Relaxed point defects in ZnAl2GeN4 (I-42m)

Each is one defect in a periodic cell, named by the atoms that it adds and removes. Nearby atoms may have rearranged, and its site needn't be the most stable one. Unless it was free, the lattice is the bulk crystal's, which may come from another functional.

One interstitial Ag atom (AgAl20Ge10N40Zn10, charge +3), relaxed in r2SCAN:
81
Lattice="-4.4615 0 8.7258 -8.923 4.4615 0 -6.6923 -6.6923 -4.3629" pbc="T T T"
N -7.928 -5.559 -3.226
N -9.984 -3.412 -3.223
N -12.351 -1.034 -3.111
Al -11.15 -4.491 -2.186
Al -6.85 -4.487 -2.203
Al -13.385 -2.397 -2.213
Al -8.928 -2.235 -2.205
Al -10.999 0.009 -2.226
Zn -13.383 -0.009 -1.347
N -12.072 1.303 -1.253
N -14.689 -1.323 -1.24
N -7.751 1.175 -1.163
N -10.106 -5.645 -1.134
N -12.186 -3.315 -1.132
N -7.777 -3.277 -1.14
N -10.079 -1.191 -1.142
N -5.667 -1.155 -1.147
Zn -8.927 -4.488 0.005
Ge -11.078 -2.305 -0.032
Ge -6.769 -2.162 -0.038
Zn -8.92 0.021 -0.009
Zn -4.473 0.012 0.004
Ge -6.696 2.194 -0.017
Zn -8.923 4.447 0.015
Ge -15.653 -2.284 0.061
Ge -11.117 2.267 0.052
Ag -13.383 -0.001 0.994
N -5.649 1.176 1.145
N -7.758 3.226 1.114
N -14.56 -3.303 1.168
N -10.064 -3.307 1.175
N -16.679 -1.19 1.165
N -7.776 -1.154 1.166
N -3.298 -1.18 1.151
N -10.095 1.171 1.159
N -5.858 -3.082 1.301
N -12 -1.393 1.304
Al -11.128 -4.472 2.222
Al -17.861 -2.245 2.202
Al -8.916 -2.232 2.219
Al -4.502 -2.092 2.243
Al -11.014 -0.036 2.243
Al -6.706 0.028 2.195
Al -2.253 -0.015 2.209
Al -8.922 2.228 2.194
Al -13.354 -2.376 2.253
Al -15.75 0.012 2.251
N -12.363 1.014 3.116
N -16.804 -3.414 3.23
N -14.417 -1.04 3.157
N -7.875 1.074 3.227
N -9.983 3.399 3.23
N -9.96 -5.523 3.264
N -12.295 -3.467 3.306
N -7.918 -3.406 3.309
N -9.923 -1.077 3.304
N -5.539 -0.981 3.273
Ge -13.36 -0.01 4.34
Ge -13.418 -4.5 4.377
Ge -8.947 -4.477 4.409
Zn -15.63 -2.265 4.364
Zn -11.137 -2.244 4.405
Zn -6.694 -2.199 4.381
Ge -8.892 0.041 4.383
Ge -4.465 0.04 4.4
Zn -11.167 2.241 4.365
Zn -6.679 2.211 4.388
N -12.337 -1.055 5.492
N -7.839 -0.987 5.511
N -14.38 1.066 5.454
N -9.995 1.059 5.495
N -12.336 3.417 5.503
N -5.492 1.075 5.552
N -9.945 -3.46 5.655
Al -8.913 -2.078 6.516
Al -11.174 0.017 6.525
Al -13.373 2.245 6.541
Al -6.669 0.024 6.57
Al -8.943 2.215 6.557
N -5.636 -1.185 7.591
N -7.759 1.178 7.58

One interstitial Ag atom (AgAl20Ge10N40Zn10, charge -1), loosely relaxed in r2SCAN:
81
Lattice="-4.4615 0 8.7258 -8.923 4.4615 0 -6.6923 -6.6923 -4.3629" pbc="T T T"
Zn -15.598 -2.229 -4.342
N -7.909 -5.539 -3.227
N -9.996 -3.414 -3.227
Al -11.139 -4.47 -2.176
Al -6.823 -4.426 -2.198
Al -13.36 -2.276 -2.199
Al -8.959 -2.201 -2.204
Al -11.109 0.023 -2.217
N -14.658 -1.308 -1.3
N -12.068 1.314 -1.308
N -7.897 -3.275 -1.189
N -10.115 -1.154 -1.155
N -5.628 -1.005 -1.196
N -10.088 -5.644 -1.138
N -12.167 -3.281 -1.136
Zn -13.765 0.403 -1.014
Ge -6.479 -2.42 -0.167
Zn -13.358 -4.453 -0.002
Zn -8.889 -4.479 0.009
Ge -11.059 -2.282 0
Ge -15.59 -2.229 0.009
Zn -8.863 -0.031 -0.004
Zn -4.455 0.019 0.009
Ge -11.137 2.239 0.003
Ge -6.68 2.211 -0.015
N -7.675 -1.217 1.066
Ag -13.321 -0.013 1.148
N -10.073 1.189 1.139
N -7.713 3.26 1.121
N -14.539 -3.281 1.157
N -10.022 -3.327 1.166
N -16.631 -1.189 1.174
N -3.277 -1.185 1.161
N -5.629 1.193 1.151
N -11.936 -1.425 1.363
N -5.822 -3.08 1.548
Al -6.688 -0.027 2.135
Al -11.108 -4.442 2.222
Al -17.833 -2.229 2.197
Al -8.833 -2.226 2.151
Al -11.009 -0.011 2.243
Al -2.225 -0.01 2.198
Al -8.899 2.251 2.173
Al -13.343 -2.331 2.259
Al -4.452 -2.127 2.307
Al -15.679 -0.002 2.308
N -9.954 -5.526 3.24
N -16.789 -3.418 3.213
N -7.839 1.079 3.19
N -9.961 3.411 3.229
N -12.304 -3.462 3.294
N -7.915 -3.41 3.302
N -14.418 -1.093 3.276
N -9.862 -1.049 3.259
N -5.504 -0.948 3.29
N -12.266 1.06 3.258
Ge -13.405 -4.48 4.385
Ge -8.958 -4.453 4.397
Zn -15.639 -2.246 4.385
Zn -11.129 -2.196 4.351
Zn -6.681 -2.207 4.354
Ge -13.354 0.011 4.371
Ge -8.862 0.056 4.364
Ge -4.451 0.068 4.407
Zn -11.134 2.275 4.39
N -9.992 -3.393 5.514
N -16.801 -1.036 5.53
N -12.321 -1.035 5.509
N -7.82 -0.974 5.495
N -14.398 1.071 5.481
N -9.949 1.092 5.484
N -12.332 3.447 5.524
N -5.487 1.105 5.553
Al -8.938 -2.073 6.51
Al -11.161 0.065 6.519
Al -8.913 2.235 6.546
Al -13.393 2.263 6.545
Al -6.663 0.035 6.566
N -5.625 -1.148 7.599
N -12.215 1.218 7.556
N -7.736 1.199 7.578

One interstitial Ag atom (AgAl40Ge20N80Zn20, charge +1), relaxed in r2SCAN:
161
Lattice="8.923 4.4615 -8.7258 4.4615 -8.923 -8.7258 -4.4615 8.923 -8.7258" pbc="T T T"
N 7.85 3.414 -22.984
Zn 6.693 2.234 -21.806
Ge 8.878 4.465 -21.846
Zn 6.694 6.699 -21.82
N 7.867 1.033 -20.669
N 5.514 3.42 -20.663
N 7.867 5.511 -20.673
N 5.519 7.88 -20.672
Al 6.688 -0.01 -19.632
Al 11.139 -0.026 -19.621
Al 4.473 2.226 -19.634
Al 8.901 2.205 -19.631
Al 6.701 4.455 -19.629
Al 4.493 6.688 -19.632
N 7.732 -1.188 -18.591
N 5.65 1.178 -18.595
N 10.09 1.163 -18.59
N 3.292 3.267 -18.6
N 7.743 3.269 -18.593
N 5.662 5.64 -18.6
N 5.643 10.122 -18.593
Zn 4.499 4.431 -17.465
Ge 2.294 6.635 -17.462
Ge 6.693 6.696 -17.452
Ge 6.679 -2.224 -17.447
Ge 11.154 -2.228 -17.443
Zn 0.01 0.018 -17.446
Zn 4.462 0.005 -17.447
Zn 8.913 -0.016 -17.443
Ge 2.244 2.231 -17.447
Ge 6.698 2.218 -17.448
Zn 8.911 4.457 -17.442
Zn 4.476 8.933 -17.444
N 7.728 -3.268 -16.298
N 12.203 -3.272 -16.299
N 1.178 -1.173 -16.296
N 5.639 -1.178 -16.292
N 10.106 -1.185 -16.298
N 3.284 1.186 -16.292
N 7.746 1.179 -16.296
N 1.197 3.275 -16.298
N 5.663 3.266 -16.297
N 3.337 5.59 -16.316
N 7.742 5.647 -16.312
N 5.644 7.744 -16.313
N 3.276 10.106 -16.309
Al 11.142 -4.449 -15.279
Al 4.454 -2.228 -15.268
Al 8.918 -2.228 -15.268
Al 2.225 0.008 -15.27
Al 6.699 -0.001 -15.269
Al 0.006 2.235 -15.27
Al 4.471 2.236 -15.269
Al 8.927 2.233 -15.269
Al 2.249 4.452 -15.265
Al 6.703 4.463 -15.274
Al 4.474 6.691 -15.279
Al 6.682 8.928 -15.275
Al 4.458 11.158 -15.271
Al 2.291 8.91 -15.223
N 9.998 1.055 -14.257
N 5.526 5.523 -14.252
N 5.499 -3.395 -14.214
N 9.969 -3.405 -14.234
N 3.404 -1.045 -14.222
N 7.874 -1.044 -14.221
N 1.05 1.051 -14.222
N 5.518 1.052 -14.222
N -1.043 3.412 -14.234
N 3.426 3.404 -14.216
N 7.886 3.421 -14.237
N 1.063 5.465 -14.198
N 3.454 7.863 -14.203
N 1.051 9.977 -14.228
N 5.499 9.97 -14.238
Ge 4.461 -4.501 -13.114
Ge 8.933 -4.441 -13.07
Zn 2.216 -2.247 -13.095
Zn 6.709 -2.24 -13.08
Ge 4.46 0.004 -13.119
Ge 8.969 0.004 -13.118
Zn 2.214 2.25 -13.085
Zn 6.709 2.251 -13.094
Ge -0.008 4.448 -13.07
Ge 4.464 4.508 -13.114
Ge 8.909 4.474 -13.072
Zn 2.231 6.695 -13.087
Zn 6.693 6.697 -13.084
Ge 0.002 8.925 -13.082
Ge 4.479 8.918 -13.07
N 3.384 -3.483 -11.988
N 0.974 -1.076 -11.995
N 7.949 1.082 -11.993
N 5.54 3.488 -11.988
N 5.514 -5.508 -11.942
N 7.883 -3.399 -11.924
N 5.491 -1.025 -11.882
N 3.429 1.033 -11.883
N 1.042 3.406 -11.924
N -1.051 5.51 -11.936
N 3.411 5.513 -11.94
N 7.877 5.528 -11.929
N 1.045 7.873 -11.944
N 5.508 7.862 -11.927
N -1.042 9.979 -11.946
Al 4.447 -2.395 -10.96
Al 2.062 -0.018 -10.962
Al 6.858 0.023 -10.962
Al 4.476 2.402 -10.961
Al 4.47 -6.685 -10.899
Al 6.714 -4.483 -10.913
Al -0.03 2.242 -10.907
Al 8.946 2.263 -10.905
Al -2.238 4.475 -10.903
Al 2.209 4.49 -10.911
Al 6.707 4.493 -10.897
Al -0.011 6.704 -10.908
Al 4.455 6.69 -10.897
Al -2.225 8.94 -10.907
Zn 4.458 0.006 -10.268
N 3.136 -1.325 -10.059
N 5.786 1.331 -10.059
N 5.654 -7.73 -9.866
N 3.283 -5.646 -9.861
N 5.662 -3.304 -9.876
N 7.768 -1.187 -9.874
N 1.155 1.194 -9.873
N -1.198 3.29 -9.874
N 3.262 3.31 -9.874
N 7.755 3.303 -9.864
N 5.641 5.649 -9.859
N 1.169 5.662 -9.872
N -1.187 7.753 -9.869
Zn 4.473 -4.479 -8.717
Ge 2.212 -2.254 -8.713
Ge 2.168 2.294 -8.736
Ge 6.71 2.26 -8.712
Zn -0.039 4.499 -8.736
Zn 4.45 4.483 -8.712
Ge -2.236 6.712 -8.722
Ag 4.466 0.006 -7.955
N 3.294 -3.281 -7.586
N 1.187 -1.177 -7.581
N 1.126 3.341 -7.59
N 5.629 3.286 -7.584
N -1.201 5.666 -7.57
N 5.845 -1.381 -7.427
N 3.08 1.386 -7.427
Al 2.244 -4.467 -6.552
Al -0.011 2.24 -6.553
Al 4.48 -2.291 -6.496
Al 2.174 0.017 -6.496
Al 4.443 2.296 -6.494
Al 2.213 4.48 -6.539
N 3.413 -1.05 -5.5
N 1.009 1.067 -5.479
N -1.063 3.408 -5.526
N 3.401 3.467 -5.474
Zn 2.234 2.235 -4.365
Zn 2.23 -2.225 -4.35
N 1.056 -1.026 -3.216

One interstitial Ag atom (AgAl40Ge20N80Zn20, charge +2, atomic moments summing to 0.8 μB), relaxed in r2SCAN:
161
Lattice="8.923 4.4615 -8.7258 4.4615 -8.923 -8.7258 -4.4615 8.923 -8.7258" pbc="T T T"
N 7.858 3.415 -22.981
Zn 6.7 2.236 -21.821
Ge 8.887 4.466 -21.836
Zn 6.695 6.698 -21.814
N 7.861 1.035 -20.679
N 5.515 3.409 -20.677
N 7.866 5.507 -20.669
N 5.523 7.885 -20.669
Al 6.686 -0.008 -19.634
Al 11.144 -0.026 -19.613
Al 4.475 2.223 -19.638
Al 8.896 2.205 -19.629
Al 6.698 4.45 -19.63
Al 4.5 6.69 -19.631
N 7.73 -1.185 -18.594
N 5.648 1.175 -18.599
N 10.089 1.166 -18.586
N 3.296 3.264 -18.6
N 7.737 3.265 -18.593
N 5.662 5.638 -18.598
N 5.652 10.126 -18.592
Zn 4.502 4.427 -17.465
Ge 2.312 6.623 -17.476
Ge 6.695 6.697 -17.452
Ge 6.677 -2.218 -17.445
Ge 11.158 -2.229 -17.437
Zn 0.024 0.023 -17.439
Zn 4.463 0.005 -17.444
Zn 8.907 -0.019 -17.437
Ge 2.253 2.225 -17.444
Ge 6.692 2.215 -17.447
Zn 8.895 4.454 -17.442
Zn 4.49 8.936 -17.445
N 7.724 -3.264 -16.296
N 12.212 -3.27 -16.295
N 1.19 -1.17 -16.292
N 5.637 -1.176 -16.289
N 10.104 -1.186 -16.295
N 3.291 1.184 -16.287
N 7.738 1.176 -16.293
N 1.207 3.27 -16.294
N 5.661 3.264 -16.292
N 3.336 5.593 -16.306
N 7.739 5.648 -16.308
N 5.649 7.745 -16.309
N 3.292 10.109 -16.302
Al 11.152 -4.438 -15.27
Al 4.453 -2.22 -15.259
Al 8.914 -2.226 -15.264
Al 2.236 0.009 -15.259
Al 6.693 -0.002 -15.26
Al 0.016 2.231 -15.263
Al 4.476 2.228 -15.259
Al 8.914 2.226 -15.264
Al 2.262 4.437 -15.257
Al 6.703 4.461 -15.271
Al 4.489 6.685 -15.271
Al 6.686 8.931 -15.272
Al 4.475 11.165 -15.263
Al 2.343 8.903 -15.218
N 9.993 1.053 -14.255
N 1.037 9.963 -14.285
N 5.495 -3.386 -14.203
N 9.968 -3.402 -14.231
N 3.41 -1.04 -14.203
N 7.871 -1.043 -14.213
N 5.518 1.048 -14.203
N 1.06 1.05 -14.21
N -1.038 3.408 -14.23
N 3.434 3.395 -14.202
N 7.884 3.42 -14.231
N 1.079 5.453 -14.19
N 5.53 5.516 -14.241
N 3.468 7.852 -14.194
N 5.506 9.972 -14.231
Ge 4.459 -4.494 -13.104
Ge 8.931 -4.432 -13.065
Zn 2.221 -2.245 -13.087
Zn 6.707 -2.235 -13.069
Ge 4.464 0.004 -13.089
Ge 8.964 0.004 -13.111
Zn 2.225 2.244 -13.068
Zn 6.709 2.251 -13.087
Ge -0.002 4.438 -13.064
Ge 4.471 4.499 -13.102
Ge 8.9 4.473 -13.065
Zn 2.243 6.688 -13.078
Zn 6.693 6.696 -13.077
Ge 0.003 8.926 -13.095
Ge 4.49 8.919 -13.064
N 3.386 -3.473 -11.97
N 0.983 -1.077 -11.981
N 7.946 1.084 -11.98
N 5.543 3.477 -11.97
N 1.044 7.877 -11.96
N -1.04 9.977 -11.962
N 5.512 -5.506 -11.936
N 7.884 -3.396 -11.917
N 1.046 3.403 -11.916
N -1.046 5.519 -11.949
N 3.418 5.512 -11.934
N 7.877 5.526 -11.921
N 5.512 7.864 -11.92
N 5.489 -1.019 -11.847
N 3.44 1.023 -11.844
Al 2.069 -0.014 -10.95
Al 6.86 0.02 -10.952
Al 4.471 -6.686 -10.894
Al 6.717 -4.487 -10.911
Al 4.457 -2.392 -10.948
Al -0.034 2.24 -10.905
Al 8.954 2.263 -10.903
Al 4.472 2.396 -10.947
Al -2.232 4.48 -10.904
Al 2.212 4.494 -10.909
Al 6.708 4.493 -10.887
Al -0.009 6.708 -10.91
Al 4.458 6.691 -10.891
Al -2.22 8.94 -10.91
Zn 4.465 0.001 -10.147
N 3.147 -1.317 -10.01
N 5.782 1.322 -10.009
N 5.661 -7.73 -9.868
N 3.285 -5.647 -9.855
N 5.665 -3.31 -9.867
N 7.778 -1.185 -9.868
N 1.149 1.191 -9.866
N -1.195 3.293 -9.872
N 3.263 3.314 -9.868
N 7.761 3.302 -9.859
N 1.169 5.666 -9.873
N 5.643 5.651 -9.853
N -1.182 7.756 -9.873
Ge 2.154 2.307 -8.75
Zn 4.48 -4.494 -8.711
Ge 2.199 -2.27 -8.691
Ge 6.73 2.275 -8.69
Zn -0.038 4.505 -8.736
Zn 4.449 4.493 -8.711
Ge -2.226 6.716 -8.721
Ag 4.465 0.004 -7.812
N 3.294 -3.294 -7.579
N 1.175 -1.18 -7.576
N 1.13 3.338 -7.581
N 5.635 3.298 -7.578
N -1.195 5.668 -7.565
N 5.853 -1.386 -7.434
N 3.074 1.392 -7.434
Al 2.239 -4.479 -6.543
Al 4.492 -2.341 -6.491
Al 2.124 0.025 -6.492
Al -0.022 2.246 -6.546
Al 4.435 2.346 -6.49
Al 2.205 4.496 -6.533
N 3.428 -1.037 -5.555
N 0.998 1.077 -5.471
N -1.065 3.414 -5.516
N 3.389 3.479 -5.467
Zn 2.227 -2.232 -4.364
Zn 2.225 2.243 -4.359
N 1.066 -1.028 -3.226

One interstitial Li atom (Al40Ge20LiN80Zn20, charge +1), relaxed in r2SCAN:
161
Lattice="8.923 4.4615 -8.7258 4.4615 -8.923 -8.7258 -4.4615 8.923 -8.7258" pbc="T T T"
N 7.868 3.406 -22.964
Zn 6.693 2.243 -21.789
Ge 8.918 4.456 -21.813
Zn 6.694 6.696 -21.808
N 7.876 1.045 -20.661
N 5.502 3.42 -20.66
N 7.873 5.505 -20.667
N 5.502 7.881 -20.663
Al 6.691 -0.003 -19.626
Al 4.461 2.228 -19.628
Al 8.921 2.23 -19.626
Al 6.688 4.464 -19.629
Al 4.456 6.699 -19.631
N 7.738 -1.187 -18.596
N 5.645 1.182 -18.596
N 10.105 1.179 -18.595
N 3.277 3.276 -18.596
N 7.737 3.28 -18.595
N 5.635 5.652 -18.595
N 5.654 10.114 -18.608
Ge 6.693 2.228 -17.45
Zn 4.475 4.441 -17.455
Zn 8.923 4.458 -17.451
Ge 2.23 6.591 -17.45
Ge 6.7 6.683 -17.451
Zn 4.572 8.92 -17.451
Ge 11.153 -2.234 -17.45
Zn 0.008 0.017 -17.444
Zn 4.462 0.001 -17.449
Zn 8.921 -0.005 -17.449
Ge 2.229 2.23 -17.449
N 7.736 -3.277 -16.302
N 12.199 -3.278 -16.299
N 1.169 -1.193 -16.307
N 5.642 -1.186 -16.304
N 10.111 -1.184 -16.304
N 3.272 1.179 -16.304
N 7.74 1.181 -16.304
N 1.183 3.273 -16.299
N 5.646 3.272 -16.301
N 3.289 5.617 -16.291
N 7.741 5.641 -16.303
N 5.653 7.726 -16.292
N 3.242 10.083 -16.315
Al 11.153 -4.445 -15.252
Al 4.459 -2.234 -15.273
Al 8.924 -2.231 -15.272
Al 2.219 -0.004 -15.274
Al 6.691 -0.002 -15.273
Al -0.001 2.228 -15.263
Al 4.458 2.226 -15.272
Al 8.924 2.229 -15.273
Al 2.23 4.44 -15.252
Al 6.693 4.457 -15.269
Al 4.467 6.682 -15.256
Al 4.453 11.145 -15.269
Al 2.23 8.921 -15.141
N 5.503 -3.419 -14.238
N 9.967 -3.407 -14.225
N 3.401 -1.053 -14.245
N 7.878 -1.047 -14.238
N 1.043 1.041 -14.231
N 5.505 1.043 -14.238
N 9.982 1.049 -14.245
N -1.045 3.415 -14.231
N 3.416 3.402 -14.225
N 7.88 3.414 -14.239
N 1.053 5.512 -14.238
N 5.51 5.499 -14.228
N 3.426 7.859 -14.203
N 1.033 9.982 -14.202
N 5.499 9.962 -14.237
Ge 4.459 -4.466 -13.09
Ge 8.921 -4.456 -13.082
Zn 2.225 -2.235 -13.091
Zn 6.695 -2.244 -13.109
Ge 4.443 -0.003 -13.109
Ge 8.94 -0.001 -13.11
Zn 2.228 2.223 -13.083
Zn 6.688 2.24 -13.109
Ge 0.003 4.462 -13.088
Ge 4.462 4.451 -13.082
Zn 2.228 6.675 -13.064
Zn 6.693 6.691 -13.088
Ge -0.015 8.92 -13.065
Ge 4.474 8.922 -13.066
N 5.493 -1.063 -11.971
N 7.89 1.059 -11.972
N 5.505 -5.515 -11.947
N 3.409 -3.42 -11.944
N 7.869 -3.408 -11.934
N 1.042 -1.053 -11.943
N 3.419 1.037 -11.937
N 1.048 3.413 -11.941
N 5.514 3.403 -11.934
N -1.044 5.509 -11.943
N 3.419 5.498 -11.934
N 7.877 5.51 -11.947
N 1.045 7.873 -11.935
N 5.515 7.87 -11.932
N -1.056 9.971 -11.932
Al 6.692 -0.002 -11.034
Al 4.461 -6.695 -10.909
Al 2.233 -4.466 -10.901
Al 6.692 -4.482 -10.92
Al 4.455 -2.239 -10.918
Al 2.22 -0.003 -10.914
Al -0.001 2.228 -10.91
Al 4.465 2.219 -10.905
Al 8.929 2.234 -10.918
Al -2.221 4.46 -10.914
Al 2.233 4.454 -10.903
Al 6.69 4.477 -10.92
Al 0.001 6.687 -10.901
Al 4.46 6.689 -10.902
Al -2.235 8.923 -10.9
N 5.644 -7.737 -9.87
N 3.277 -5.652 -9.871
N 5.632 -3.306 -9.883
N 3.268 -1.196 -9.882
N 7.704 -1.164 -9.859
N 1.183 1.182 -9.872
N 5.679 1.16 -9.859
N -1.185 3.275 -9.872
N 3.286 3.266 -9.868
N 7.751 3.3 -9.884
N 1.185 5.639 -9.869
N 5.645 5.642 -9.87
N -1.183 7.739 -9.87
Zn 4.451 -4.484 -8.718
Ge 2.224 -2.241 -8.723
Zn 4.349 -0.001 -8.724
Li 6.69 -0.003 -8.723
Ge 2.22 2.236 -8.725
Ge 6.691 2.328 -8.724
Zn -0.002 4.46 -8.725
Zn 4.446 4.477 -8.729
Ge -2.225 6.698 -8.723
Ge 2.228 6.691 -8.724
N 3.291 -3.273 -7.581
N 1.186 -1.185 -7.58
N 5.679 -1.165 -7.59
N 3.268 1.192 -7.566
N 1.18 3.277 -7.577
N 5.632 3.301 -7.565
N -1.188 5.642 -7.58
Al 2.241 -4.462 -6.548
Al 4.468 -2.226 -6.543
Al 2.223 -0.003 -6.535
Al -0.001 2.228 -6.541
Al 4.455 2.236 -6.529
Al -2.225 4.46 -6.535
Al 2.228 4.461 -6.544
N 3.422 -1.044 -5.511
N 1.046 1.046 -5.508
N -1.048 3.411 -5.508
N 3.412 3.419 -5.503
Zn 2.235 -2.231 -4.365
Ge 0 0 -4.364
Zn 2.229 2.228 -4.363
N 1.05 -1.046 -3.219

One interstitial B atom (Al20BGe10N40Zn10, charge +1), loosely relaxed in r2SCAN:
81
Lattice="-4.4615 0 8.7258 -8.923 4.4615 0 -6.6923 -6.6923 -4.3629" pbc="T T T"
Zn -15.601 -2.228 -4.343
N -7.844 -5.494 -3.212
N -9.92 -3.467 -3.178
Al -11.143 -4.487 -2.191
Al -6.671 -4.461 -2.175
Al -13.39 -2.255 -2.171
Al -8.868 -2.256 -2.164
Al -11.148 0.007 -2.167
N -10.116 -5.669 -1.159
N -12.179 -3.299 -1.167
N -10.057 -1.186 -1.156
N -7.689 -3.299 -1.09
N -14.586 -1.21 -1.134
N -5.586 -1.176 -1.097
N -12.2 1.199 -1.131
N -7.698 1.215 -1.119
Zn -8.973 -4.466 -0.058
Ge -11.086 -2.271 -0.054
Zn -13.311 -0.084 -0.135
Ge -15.633 -2.269 -0.002
Ge -6.664 -2.2 -0.001
Zn -8.893 0.007 -0.006
Zn -4.428 0.038 0.008
Ge -11.139 2.24 0.004
Ge -6.651 2.265 0.016
N -16.798 -1.247 1.047
N -14.57 -3.356 1.077
N -10.079 -3.293 1.143
N -12.125 -1.228 1.059
N -3.236 -1.138 1.141
N -10.109 1.17 1.145
N -5.636 1.18 1.146
N -5.571 -3.254 1.245
N -7.709 -1.205 1.164
N -7.736 3.271 1.157
Al -13.331 -2.329 2.014
Al -15.89 -0.021 2.037
Al -11.133 -0.051 2.139
Al -11.139 -4.459 2.188
Al -17.862 -2.253 2.204
Al -8.936 -2.218 2.189
Al -4.426 -2.025 2.209
Al -6.694 0.018 2.184
Al -2.198 0.027 2.179
B -13.716 0.264 2.21
Al -8.922 2.214 2.172
N -14.392 -0.929 2.508
N -12.616 0.849 3.007
N -9.969 -5.511 3.224
N -12.336 -3.396 3.201
N -7.903 -3.419 3.222
N -9.974 -1.038 3.22
N -7.884 1.035 3.203
N -9.992 3.379 3.199
N -16.728 -3.35 3.254
N -5.526 -1.002 3.253
Zn -6.671 2.188 4.319
Ge -13.361 -4.463 4.359
Ge -8.944 -4.466 4.39
Zn -11.156 -2.215 4.37
Zn -6.674 -2.249 4.373
Ge -8.918 0.002 4.366
Ge -4.453 0.018 4.393
Zn -11.119 2.262 4.43
Zn -15.507 -2.142 4.502
Ge -13.693 -0.351 4.7
N -9.969 -3.399 5.522
N -7.87 -1.041 5.507
N -9.969 1.059 5.509
N -5.498 1.056 5.524
N -12.337 3.389 5.51
N -12.203 -1.074 5.62
N -16.841 -1.032 5.553
N -14.448 1.137 5.601
Al -8.908 -2.22 6.543
Al -11.107 0.021 6.592
Al -6.683 -0.001 6.55
Al -13.373 2.247 6.587
Al -8.903 2.242 6.557
N -5.634 -1.159 7.61
N -7.722 1.192 7.576

One interstitial B atom (Al20BGe10N40Zn10, charge +2, atomic moments summing to 0.6 μB), loosely relaxed in r2SCAN:
81
Lattice="-4.4615 0 8.7258 -8.923 4.4615 0 -6.6923 -6.6923 -4.3629" pbc="T T T"
Zn -15.608 -2.231 -4.354
N -7.853 -5.495 -3.219
N -9.936 -3.435 -3.21
Al -11.146 -4.478 -2.189
Al -6.68 -4.462 -2.184
Al -13.391 -2.254 -2.183
Al -8.892 -2.243 -2.174
Al -11.136 -0.007 -2.186
N -10.108 -5.657 -1.159
N -12.187 -3.289 -1.164
N -7.704 -3.297 -1.104
N -14.58 -1.203 -1.147
N -10.069 -1.185 -1.148
N -5.595 -1.196 -1.101
N -12.187 1.187 -1.149
N -7.715 1.193 -1.138
Zn -13.308 -0.076 -0.149
Zn -8.962 -4.466 -0.035
Ge -15.626 -2.26 -0.015
Ge -11.111 -2.259 -0.042
Ge -6.68 -2.214 -0.01
Zn -8.894 -0.004 -0.004
Zn -4.434 0.036 -0.001
Ge -11.135 2.233 -0.006
Ge -6.674 2.242 0.006
N -14.573 -3.314 1.106
N -10.094 -3.282 1.142
N -16.745 -1.235 1.081
N -12.167 -1.208 1.096
N -3.238 -1.148 1.131
N -10.103 1.172 1.142
N -5.636 1.182 1.14
N -7.738 3.272 1.144
N -7.697 -1.217 1.167
N -5.553 -3.336 1.277
Al -13.338 -2.321 2.069
Al -15.867 -0.028 2.114
Al -11.109 -0.046 2.137
Al -11.143 -4.461 2.183
Al -17.869 -2.252 2.192
Al -8.936 -2.223 2.185
Al -4.426 -2.021 2.202
Al -6.693 0.025 2.182
Al -2.202 0.026 2.173
Al -8.92 2.222 2.169
B -13.68 0.262 2.254
N -14.352 -0.898 2.819
N -12.585 0.868 3.048
N -9.969 -5.512 3.217
N -16.763 -3.383 3.228
N -12.333 -3.403 3.208
N -7.91 -3.408 3.232
N -9.968 -1.039 3.216
N -5.524 -1.001 3.241
N -7.883 1.046 3.206
N -9.987 3.389 3.199
Zn -6.679 2.206 4.332
Ge -13.365 -4.468 4.353
Ge -8.95 -4.467 4.384
Zn -11.132 -2.238 4.353
Zn -6.694 -2.219 4.357
Ge -8.912 0.002 4.36
Ge -4.457 0.027 4.383
Zn -11.1 2.276 4.43
Zn -15.627 -2.257 4.479
Ge -13.568 -0.224 4.621
N -9.968 -3.408 5.523
N -16.814 -1.041 5.52
N -7.873 -1.039 5.507
N -9.972 1.05 5.501
N -5.503 1.059 5.517
N -12.338 3.392 5.493
N -12.218 -1.085 5.575
N -14.453 1.125 5.551
Al -8.903 -2.229 6.537
Al -6.683 0.001 6.545
Al -8.908 2.233 6.548
Al -11.107 0.01 6.583
Al -13.374 2.247 6.57
N -5.636 -1.171 7.593
N -7.727 1.19 7.571
